Relaxed structures from a DFT study of interstitial Mg at the threading mixed (a+c) dislocation in GaN (P63mc)

They can include metastable forms and reference structures, such as a clean host or a free molecule. Learned potentials proposed many of the starting structures, and made any amorphous part.

The defect in the dipole's cell (Ga336MgN336), relaxed in r2SCAN:
673
Lattice="19.2073 -19.3712 2.4399 18.9034 19.3712 -3.2153 0 0 10.3674" pbc="T T T"
N 21.736 9.209 -1.764
N 17.023 11.966 -1.803
N 23.372 11.987 -1.777
N 20.22 11.969 -1.723
N 15.647 14.801 -1.714
N 18.827 14.747 -1.605
N 21.982 14.753 -1.606
Ga 28.046 7.453 -1.521
Ga 13.717 10.13 -1.484
Ga 15.313 7.275 -1.351
Ga 26.466 10.162 -1.372
N 20.678 17.532 -1.395
N 17.519 17.557 -1.385
Ga 26.62 4.715 -1.154
Ga 24.922 7.422 -1.209
Ga 16.933 10.093 -1.227
Ga 23.323 10.152 -1.169
Ga 15.422 12.913 -1.218
Ga 24.967 12.914 -1.172
Ga 18.563 7.337 -1.124
Ga 21.767 7.385 -1.083
Ga 20.146 10.12 -1.122
Ga 18.636 12.881 -1.073
Ga 21.818 12.899 -1.06
Ga 23.496 4.658 -0.958
Ga 20.328 4.609 -0.921
Ga 17.284 15.681 -0.919
Ga 20.436 15.667 -0.894
Ga 28.61 2.063 -0.823
Ga 22.269 1.872 -0.664
Ga 25.408 1.956 -0.738
Ga 19.136 18.446 -0.67
Ga 35.35 0.951 -0.606
Ga 32.174 1.215 -0.628
Ga 19.118 1.825 -0.641
N 32.614 4.807 -0.396
N 7.092 4.647 -0.268
Ga 12.848 0.542 -0.127
Ga 34.177 3.754 -0.116
N 10.366 4.583 -0.095
Ga 9.891 0.846 0.04
N 8.873 7.406 -0.047
Ga 3.59 0.92 0.072
Ga 6.749 0.917 0.054
N 10.542 10.223 0.131
N 29.536 4.831 0.235
Ga 16.77 -3.802 0.3
Ga 5.458 3.7 0.276
Ga 8.666 3.672 0.345
N 12.132 7.326 0.251
N 31.583 -4.459 0.406
N 13.738 4.403 0.429
N 27.981 7.482 0.419
Ga 7.22 6.478 0.463
N 13.769 10.14 0.485
Ga 11.936 3.58 0.574
Ga 31.198 4.191 0.632
N 15.347 7.264 0.621
N 26.418 10.186 0.572
N 12.205 -4.776 0.722
Ga 10.436 6.422 0.661
N 24.899 7.417 0.737
N 16.954 10.095 0.736
N 15.455 12.934 0.748
Ga 15.397 -6.593 0.821
N 26.592 4.694 0.789
N 18.58 7.317 0.838
N 20.143 10.123 0.834
N 23.299 10.163 0.78
N 24.92 12.947 0.776
N 10.654 -7.441 0.88
Ga 31.369 -6.363 0.899
N 17.123 4.498 0.928
Ga 29.605 6.631 0.868
N 21.767 7.372 0.87
Ga 12.097 9.209 0.907
N 18.631 12.901 0.886
N 21.79 12.923 0.893
N 20.353 4.578 1.038
N 23.508 4.632 0.993
Ga 13.683 6.289 1.046
N 17.295 15.717 1.036
N 33.569 -1.675 1.065
N 28.712 2.009 1.143
Ga 28.028 9.281 1.055
N 20.411 15.704 1.059
N 7.572 -7.39 1.239
Ga 13.845 -4.061 1.18
N 25.462 1.912 1.22
Ga 15.311 9.146 1.236
Ga 13.768 12.004 1.173
Ga 12.285 -6.586 1.329
N 9.243 -4.669 1.271
N 30.505 -1.339 1.254
N 32.173 1.255 1.336
N 15.994 1.645 1.343
N 19.145 1.782 1.317
N 22.303 1.841 1.292
Ga 26.508 6.535 1.299
Ga 24.897 9.246 1.342
N 19.098 18.491 1.283
Ga 33.394 -3.554 1.447
N 35.368 1.011 1.353
Ga 28.189 3.843 1.368
Ga 16.965 6.387 1.42
Ga 18.543 9.179 1.434
Ga 17.003 11.944 1.415
Ga 10.704 -9.242 1.492
N 6.194 -4.611 1.51
N 27.239 -0.735 1.487
Ga 23.375 6.482 1.512
Ga 21.741 9.217 1.468
Ga 20.209 11.959 1.506
Ga 23.375 11.984 1.458
N 28.832 -3.438 1.615
N 11.206 -1.985 1.563
N 21.029 -0.959 1.624
N 24.163 -0.904 1.559
Ga 15.579 3.518 1.576
Ga 20.2 6.442 1.552
Ga 15.683 14.748 1.554
Ga 18.825 14.726 1.629
Ga 21.97 14.739 1.628
N 8.077 -1.848 1.693
N 14.748 -1.365 1.693
N 17.87 -1.054 1.703
Ga 18.798 3.65 1.735
Ga 21.984 3.7 1.749
Ga 25.117 3.755 1.655
Ga 9.182 -6.505 1.782
Ga 30.668 -3.359 1.806
N 4.929 -1.832 1.781
Ga 35.204 -0.871 1.797
N 12.827 0.574 1.802
N 34.129 3.812 1.819
Ga 17.499 17.526 1.841
Ga 20.656 17.511 1.835
Ga 10.843 -3.823 1.851
N 22.932 -3.707 1.888
N 26.048 -3.662 1.889
Ga 32.106 -0.633 1.902
Ga 27.126 1.11 1.939
N 19.822 -3.75 1.988
N 3.615 0.944 2.027
N 6.773 0.944 2.008
N 9.905 0.888 1.991
Ga 20.779 0.913 2.048
Ga 23.939 0.963 1.995
N 23.078 -14.73 2.133
N 24.788 -6.472 2.122
Ga 7.793 -3.706 2.145
Ga 17.649 0.833 2.088
Ga 30.485 1.898 2.121
Ga 33.843 1.952 2.136
N 19.906 -14.734 2.2
N 23.262 -9.24 2.245
N 21.601 -6.498 2.158
N 16.746 -3.885 2.235
Ga 28.789 -1.626 2.18
Ga 14.648 0.58 2.242
N 5.482 3.724 2.234
N 21.631 -11.993 2.268
N 24.831 -11.975 2.255
N 20.087 -9.262 2.345
N 26.485 -9.212 2.313
N 28.044 -6.414 2.279
Ga 4.676 -3.691 2.277
Ga 22.656 -1.837 2.33
Ga 25.784 -1.778 2.267
N 8.696 3.707 2.308
N 16.786 -14.679 2.39
N 18.476 -11.985 2.427
N 18.462 -6.547 2.351
Ga 19.516 -1.885 2.41
Ga 12.875 -1.394 2.402
Ga 9.719 -0.998 2.392
N 7.243 6.496 2.424
Ga 16.371 -2.039 2.519
Ga 3.386 -0.922 2.516
Ga 6.546 -0.926 2.467
N 11.967 3.605 2.531
N 31.048 3.783 2.453
Ga 19.629 -18.458 2.552
N 16.941 -9.265 2.606
Ga 24.55 -4.594 2.598
N 10.472 6.44 2.628
Ga 21.488 -15.689 2.737
N 15.353 -11.936 2.741
Ga 21.43 -4.632 2.652
Ga 27.746 -4.512 2.656
Ga 11.567 1.708 2.722
Ga 8.397 1.826 2.738
Ga 5.231 1.856 2.728
Ga 18.347 -15.691 2.848
Ga 23.221 -7.382 2.812
N 15.339 -6.567 2.759
Ga 18.358 -4.692 2.835
Ga 2.064 1.844 2.754
N 29.552 6.542 2.806
Ga 20.067 -12.93 2.942
Ga 23.228 -12.911 2.857
Ga 21.694 -10.163 2.927
Ga 24.873 -10.129 2.905
Ga 20.076 -7.423 2.928
Ga 26.43 -7.333 2.858
N 31.457 -6.358 2.857
Ga 32.693 4.656 2.866
N 12.133 9.205 2.883
Ga 28.095 -10.097 3.047
N 13.795 -9.245 3.002
N 13.724 -3.78 2.997
Ga 7.111 4.624 2.954
N 13.741 6.3 3.025
N 27.982 9.242 2.995
Ga 18.552 -10.177 3.108
Ga 10.368 4.542 3.117
N 13.774 12.046 3.148
Ga 16.945 -12.904 3.174
N 12.217 -11.896 3.19
Ga 16.966 -7.449 3.221
Ga 29.721 -7.247 3.179
N 26.458 6.485 3.243
Ga 8.859 7.396 3.168
N 15.338 9.158 3.207
N 12.222 -6.529 3.268
Ga 15.309 -4.729 3.317
N 28.103 3.737 3.314
N 24.871 9.228 3.288
Ga 10.504 10.216 3.342
Ga 15.424 -10.145 3.438
N 10.648 -9.208 3.434
N 33.465 -3.544 3.395
N 16.991 6.373 3.385
N 18.556 9.181 3.394
N 21.735 9.208 3.42
N 17.013 11.971 3.381
N 23.371 11.987 3.407
N 15.535 3.522 3.52
Ga 29.672 4.768 3.51
N 20.192 6.421 3.508
N 23.346 6.45 3.461
Ga 12.087 7.306 3.46
N 20.216 11.971 3.462
N 15.586 14.808 3.51
Ga 13.856 -12.781 3.586
Ga 31.721 -4.43 3.632
N 25.063 3.695 3.601
N 18.805 14.753 3.588
N 21.974 14.754 3.58
Ga 13.845 -7.45 3.662
N 9.121 -6.463 3.725
N 35.178 -0.816 3.748
N 18.762 3.619 3.693
N 21.94 3.658 3.702
Ga 13.764 4.421 3.66
Ga 28.044 7.452 3.666
Ga 13.709 10.145 3.69
N 10.746 -3.738 3.785
N 32.124 -0.616 3.83
Ga 15.311 7.279 3.832
Ga 26.465 10.162 3.813
N 20.669 17.531 3.791
N 17.495 17.558 3.799
Ga 12.276 -10.105 3.86
N 27.061 1.01 3.889
N 30.312 1.352 3.938
Ga 12.357 -4.73 3.969
N 17.603 0.789 4.037
N 20.728 0.863 4.001
N 23.88 0.907 3.95
Ga 26.618 4.712 4.036
Ga 24.922 7.42 3.976
Ga 16.929 10.097 3.955
Ga 23.322 10.152 4.015
Ga 15.405 12.916 3.965
Ga 24.966 12.914 4.012
Ga 10.722 -7.418 4.126
N 7.726 -3.656 4.09
N 28.916 -1.731 4.145
N 33.847 2.055 4.086
Ga 17.082 4.55 4.142
Ga 18.563 7.338 4.06
Ga 21.768 7.383 4.101
Ga 20.144 10.121 4.062
Ga 18.627 12.884 4.11
Ga 21.815 12.9 4.124
N 4.627 -3.649 4.227
N 25.774 -1.834 4.222
N 14.611 0.55 4.175
Ga 23.501 4.651 4.227
N 22.618 -1.891 4.284
Ga 33.553 -1.752 4.281
N 12.822 -1.323 4.336
Ga 20.331 4.608 4.263
Ga 17.233 15.683 4.26
Ga 20.421 15.667 4.291
N 19.469 -1.943 4.364
N 6.489 -0.878 4.422
N 9.659 -0.945 4.35
Ga 25.426 1.926 4.447
Ga 28.583 2.063 4.373
N 19.649 -18.427 4.508
Ga 7.597 -7.387 4.482
Ga 9.274 -4.693 4.516
N 16.37 -2.12 4.468
N 3.337 -0.879 4.469
Ga 19.123 1.823 4.543
Ga 22.277 1.867 4.519
Ga 19.121 18.444 4.512
N 21.395 -4.676 4.601
N 24.575 -4.632 4.553
N 27.879 -4.553 4.64
Ga 30.308 -0.563 4.579
Ga 35.369 0.961 4.586
Ga 32.235 1.192 4.608
Ga 15.976 1.718 4.566
N 21.502 -15.665 4.691
Ga 6.19 -4.624 4.748
Ga 27.294 -0.789 4.731
N 11.505 1.793 4.679
N 2.019 1.885 4.707
N 5.188 1.895 4.682
N 8.358 1.874 4.694
N 18.345 -15.658 4.798
N 23.236 -12.895 4.811
N 23.2 -7.398 4.768
N 26.435 -7.348 4.824
N 18.284 -4.754 4.778
Ga 11.155 -2.072 4.798
Ga 24.171 -0.884 4.796
N 32.558 4.746 4.794
N 20.055 -12.915 4.891
N 21.676 -10.163 4.878
N 24.879 -10.125 4.863
N 20.027 -7.446 4.875
Ga 8.048 -1.88 4.921
Ga 14.725 -1.284 4.932
Ga 17.859 -0.995 4.926
Ga 21.021 -0.926 4.852
N 7.092 4.648 4.916
N 28.124 -10.097 5.016
Ga 4.903 -1.852 5.011
N 16.903 -12.892 5.116
N 18.51 -10.183 5.053
Ga 22.959 -3.68 5.118
Ga 26.146 -3.623 5.087
Ga 12.85 0.542 5.056
Ga 34.169 3.752 5.073
N 10.367 4.584 5.089
N 8.873 7.407 5.136
N 16.891 -7.488 5.163
N 29.759 -7.266 5.154
Ga 19.827 -3.715 5.222
Ga 9.892 0.847 5.224
Ga 6.751 0.917 5.238
Ga 18.109 -17.519 5.266
N 15.19 -4.824 5.253
Ga 3.593 0.921 5.257
N 10.545 10.226 5.318
Ga 19.958 -14.766 5.435
Ga 23.114 -14.752 5.363
N 15.356 -10.182 5.379
Ga 21.606 -6.47 5.389
Ga 24.784 -6.434 5.354
Ga 29.429 -3.56 5.352
N 29.56 4.792 5.439
N 12.132 7.327 5.435
N 13.76 -12.877 5.526
Ga 21.661 -11.998 5.501
Ga 24.842 -11.976 5.481
Ga 23.27 -9.22 5.475
Ga 26.473 -9.187 5.534
Ga 28.023 -6.391 5.481
N 31.464 -4.394 5.532
Ga 16.776 -3.803 5.484
Ga 5.458 3.701 5.46
Ga 8.666 3.672 5.529
Ga 16.852 -14.739 5.627
Ga 20.113 -9.252 5.581
N 13.767 -7.491 5.601
Ga 18.485 -6.52 5.592
N 13.739 4.404 5.613
Ga 7.22 6.479 5.647
N 27.988 7.469 5.604
Ga 18.523 -12.006 5.666
N 13.757 10.148 5.663
N 12.211 -10.147 5.799
Ga 16.983 -9.282 5.85
Ga 11.936 3.58 5.757
Ga 10.435 6.422 5.845
N 15.345 7.269 5.803
N 26.421 10.182 5.756
N 12.206 -4.777 5.905
Ga 31.184 4.049 5.902
N 24.9 7.417 5.921
N 16.948 10.103 5.92
N 15.435 12.938 5.933
Ga 15.403 -11.992 5.988
Ga 15.397 -6.595 6.005
Ga 31.341 -6.292 6.021
N 26.595 4.69 5.976
N 18.578 7.321 6.021
N 20.14 10.126 6.018
N 23.298 10.163 5.964
N 24.919 12.946 5.96
N 10.655 -7.443 6.064
N 17.122 4.5 6.112
Ga 29.612 6.603 6.055
N 21.766 7.373 6.054
Ga 12.092 9.207 6.095
N 18.62 12.905 6.069
N 21.786 12.924 6.076
Ga 13.851 -9.278 6.247
N 33.516 -1.699 6.239
N 20.352 4.579 6.222
N 23.507 4.632 6.176
Ga 13.682 6.29 6.231
Ga 28.031 9.272 6.238
N 17.23 15.72 6.216
N 20.386 15.703 6.244
N 28.639 2.003 6.313
Ga 12.282 -11.938 6.435
N 7.571 -7.391 6.423
Ga 13.847 -4.062 6.363
N 25.447 1.904 6.399
Ga 15.31 9.149 6.419
Ga 13.771 11.988 6.354
Ga 12.285 -6.587 6.513
N 9.242 -4.67 6.455
Ga 33.166 -3.591 6.509
N 30.291 -0.546 6.508
N 35.367 1.01 6.546
N 32.24 1.306 6.529
N 15.994 1.645 6.526
N 19.144 1.782 6.5
N 22.299 1.841 6.475
Ga 26.509 6.532 6.484
Ga 24.897 9.245 6.526
N 19.084 18.488 6.465
Ga 28.188 3.83 6.571
Ga 16.964 6.389 6.603
Ga 18.54 9.183 6.617
Ga 16.995 11.952 6.601
Ga 23.372 11.986 6.642
Ga 10.705 -9.244 6.678
N 6.191 -4.611 6.694
N 11.206 -1.986 6.746
N 24.172 -0.909 6.747
N 27.248 -0.778 6.655
Ga 20.199 6.443 6.735
Ga 23.375 6.483 6.695
Ga 21.739 9.218 6.651
Ga 20.202 11.963 6.689
Ga 15.595 14.77 6.683
N 21.032 -0.96 6.807
Ga 15.578 3.519 6.759
Ga 25.116 3.751 6.835
Ga 18.788 14.731 6.805
Ga 21.956 14.741 6.81
N 8.076 -1.849 6.877
N 14.749 -1.365 6.877
N 17.872 -1.054 6.886
Ga 18.797 3.65 6.918
Ga 21.983 3.7 6.932
Ga 9.182 -6.506 6.966
Ga 10.843 -3.824 7.034
N 26.092 -3.657 7.027
N 4.926 -1.832 6.965
Ga 35.167 -0.88 6.975
Ga 32.102 -0.644 7.049
N 12.827 0.574 6.985
N 34.146 3.84 7.007
Ga 17.483 17.528 7.024
Ga 20.646 17.511 7.017
N 22.955 -3.708 7.069
Ga 27.092 1.075 7.112
N 18.068 -17.466 7.22
N 19.83 -3.751 7.171
N 29.213 -3.455 7.234
N 3.614 0.942 7.211
N 6.773 0.943 7.192
N 9.905 0.887 7.175
Ga 20.776 0.912 7.231
Ga 23.93 0.96 7.18
Ga 30.336 1.391 7.174
N 23.078 -14.728 7.317
N 21.604 -6.498 7.341
N 24.8 -6.468 7.312
Ga 7.792 -3.707 7.329
Ga 28.9 -1.568 7.35
Ga 17.648 0.833 7.271
Ga 33.849 1.985 7.336
N 19.906 -14.732 7.384
N 24.831 -11.974 7.438
N 23.263 -9.237 7.428
N 28.058 -6.444 7.434
N 16.75 -3.885 7.419
Ga 14.648 0.58 7.426
N 5.482 3.722 7.418
N 21.63 -11.991 7.451
N 20.086 -9.262 7.528
N 26.485 -9.208 7.494
N 18.462 -6.549 7.535
Ga 4.671 -3.691 7.462
Ga 22.66 -1.839 7.511
Ga 25.806 -1.781 7.46
N 8.697 3.705 7.491
N 16.778 -14.681 7.571
N 18.471 -11.987 7.611
Ga 19.518 -1.886 7.593
Ga 12.875 -1.394 7.584
Ga 9.718 -0.998 7.575
N 7.243 6.494 7.607
Ga 19.637 -18.456 7.737
Ga 16.372 -2.04 7.702
Ga 3.381 -0.923 7.7
Ga 6.544 -0.926 7.651
N 11.968 3.605 7.715
N 31.077 3.772 7.72
N 16.934 -9.272 7.791
Ga 21.441 -4.631 7.833
Ga 24.579 -4.586 7.782
Ga 27.726 -4.533 7.789
N 10.473 6.439 7.811
Ga 21.488 -15.687 7.921
N 15.334 -11.957 7.928
N 15.338 -6.569 7.943
Ga 11.567 1.707 7.905
Ga 2.063 1.842 7.938
Ga 8.397 1.825 7.922
Ga 5.23 1.854 7.912
Ga 18.346 -15.687 8.033
Ga 23.228 -12.91 8.04
Ga 23.225 -7.378 7.997
N 31.422 -6.315 8.021
Ga 18.362 -4.693 8.018
Ga 32.688 4.687 8.037
N 29.551 6.55 7.989
Ga 20.066 -12.928 8.126
Ga 21.694 -10.161 8.111
Ga 24.874 -10.127 8.088
Ga 20.078 -7.422 8.112
Ga 26.437 -7.329 8.061
Ga 7.111 4.622 8.138
N 12.13 9.208 8.068
Ga 28.092 -10.096 8.231
N 13.791 -9.25 8.186
N 13.725 -3.781 8.18
N 13.741 6.3 8.209
N 27.982 9.245 8.178
Ga 18.55 -10.178 8.292
Ga 10.368 4.541 8.301
N 13.795 12.021 8.321
Ga 16.939 -12.906 8.358
N 12.21 -11.906 8.372
Ga 16.964 -7.453 8.404
Ga 29.69 -7.247 8.365
N 26.458 6.489 8.426
Ga 8.86 7.393 8.352
N 15.343 9.15 8.388
N 12.222 -6.531 8.452
Ga 15.311 -4.73 8.501
N 33.257 -3.562 8.492
N 28.105 3.741 8.507
N 24.871 9.229 8.471
Ga 10.493 10.224 8.524
Ga 15.415 -10.158 8.621
N 10.648 -9.212 8.618
N 16.992 6.371 8.568
N 23.344 6.455 8.643
Ga 12.086 7.307 8.644
N 18.558 9.179 8.577
N 15.533 3.522 8.703
Ga 29.69 4.755 8.659
N 20.192 6.422 8.691
Ga 13.83 -12.824 8.765
Ga 13.844 -7.454 8.846
N 25.054 3.713 8.779
Ga 13.763 4.42 8.844
N 9.121 -6.465 8.908
Ga 31.723 -4.608 8.891
N 35.149 -0.837 8.927
N 18.76 3.62 8.876
N 21.937 3.661 8.885
Ga 12.275 -10.116 9.045
N 10.745 -3.739 8.968
N 32.114 -0.631 8.98
N 23.87 0.917 9.136
N 27.029 1.071 9.069
N 30.302 1.3 9.131
Ga 12.357 -4.731 9.152
N 28.8 -1.478 9.234
N 17.599 0.79 9.221
N 20.722 0.865 9.184
Ga 10.722 -7.421 9.309
N 7.724 -3.657 9.273
N 33.83 2.055 9.291
Ga 17.082 4.549 9.326
N 4.618 -3.65 9.411
N 25.743 -1.828 9.417
N 14.608 0.551 9.359
N 19.459 -1.942 9.547
N 22.595 -1.888 9.464
Ga 33.513 -1.754 9.473
N 12.82 -1.323 9.519
N 9.658 -0.946 9.534
N 6.486 -0.879 9.606
N 19.649 -18.429 9.693
Ga 7.597 -7.39 9.665
Ga 9.273 -4.694 9.699
N 27.58 -4.67 9.692
N 24.5 -4.633 9.733
N 16.366 -2.12 9.651
N 3.331 -0.88 9.653
Ga 15.973 1.72 9.749
N 21.368 -4.679 9.781
Ga 30.338 -0.647 9.8
N 21.503 -15.667 9.874
Ga 6.185 -4.625 9.931
Ga 27.226 -0.703 9.901
N 11.504 1.792 9.862
N 2.014 1.883 9.891
N 5.185 1.894 9.866
N 8.357 1.873 9.878
N 18.349 -15.658 9.982
N 23.235 -12.899 9.994
N 24.873 -10.136 10.045
N 23.189 -7.405 9.951
N 26.417 -7.379 10.021
N 18.274 -4.755 9.96
Mg 29.022 -3.337 9.975
Ga 11.154 -2.073 9.981
Ga 21.008 -0.922 10.035
Ga 24.147 -0.88 9.973
N 20.057 -12.916 10.075
N 21.675 -10.165 10.061
N 20.024 -7.447 10.059
Ga 8.046 -1.881 10.105
Ga 14.722 -1.283 10.115
Ga 17.852 -0.993 10.109
N 18.512 -10.18 10.236
N 28.121 -10.102 10.198
Ga 4.899 -1.853 10.194
N 16.912 -12.882 10.299
N 16.891 -7.485 10.346
N 29.739 -7.246 10.344
Ga 22.92 -3.677 10.302
Ga 26.071 -3.653 10.295
Ga 18.107 -17.522 10.449
N 15.185 -4.823 10.436
Ga 19.813 -3.713 10.406
Ga 23.114 -14.755 10.546
Ga 24.774 -6.436 10.527
Ga 19.96 -14.767 10.618
N 15.361 -10.171 10.561
Ga 21.601 -6.47 10.572
N 13.773 -12.846 10.702
Ga 21.662 -12 10.684
Ga 24.84 -11.981 10.664
Ga 23.268 -9.224 10.657
Ga 26.466 -9.199 10.718
Ga 27.98 -6.337 10.665
Ga 16.863 -14.727 10.813
Ga 18.529 -12.002 10.85
Ga 20.114 -9.251 10.765
N 13.767 -7.489 10.785
Ga 18.483 -6.518 10.775
N 12.212 -10.142 10.984
Ga 16.987 -9.276 11.032
Ga 15.411 -11.979 11.165
Ga 13.852 -9.276 11.429
Ga 12.283 -11.936 11.614
N 18.056 -17.473 12.403
